Relaxed crystal structures

Ba2La2Mn4O11 (Cmmm), relaxed in r2SCAN+U:
{"group": "Cmmm", "cell": {"a": 8.21, "b": 15.495, "c": 3.869}, "sites": [["Ba", "4e", 0.25, 0.25, 0], ["La", "4g", 0.2672, 0, 0], ["Mn", "4j", 0, 0.1195, 0.5], ["Mn", "4j", 0, 0.3748, 0.5], ["O", "2c", 0.5, 0, 0.5], ["O", "4i", 0, 0.0945, 0], ["O", "4i", 0, 0.3823, 0], ["O", "4j", 0, 0.2528, 0.5], ["O", "8q", 0.2307, 0.1072, 0.5]]}

La2Mn2O5 (Ima2), relaxed in r2SCAN+U:
{"group": "Ima2", "cell": {"a": 15.68, "b": 5.874, "c": 5.682}, "sites": [["La", "8c", 0.1117, 0.0154, 0.492], ["Mn", "4a", 0, 0, 0.0062], ["Mn", "4b", 0.25, 0.9514, 0.9756], ["O", "8c", 0.9762, 0.2607, 0.2473], ["O", "8c", 0.1407, 0.0984, 0.0708], ["O", "4b", 0.25, 0.8798, 0.6142]]}

BaMnO2 (Cmce), relaxed in r2SCAN+U:
{"group": "Cmce", "cell": {"a": 5.807, "b": 12.165, "c": 7.55}, "sites": [["Ba", "8f", 0, 0.3197, 0.0751], ["Mn", "8f", 0, 0.0567, 0.1561], ["O", "8f", 0, 0.1062, 0.8951], ["O", "8e", 0.25, 0.1561, 0.25]]}

BaMn4O5 (Immm), relaxed in r2SCAN+U:
{"group": "Immm", "cell": {"a": 4.386, "b": 17.368, "c": 3.373}, "sites": [["Ba", "2a", 0, 0, 0], ["Mn", "4g", 0, 0.3798, 0], ["Mn", "4g", 0, 0.2041, 0], ["O", "2d", 0.5, 0, 0.5], ["O", "4h", 0, 0.1266, 0.5], ["O", "4h", 0, 0.3015, 0.5]]}
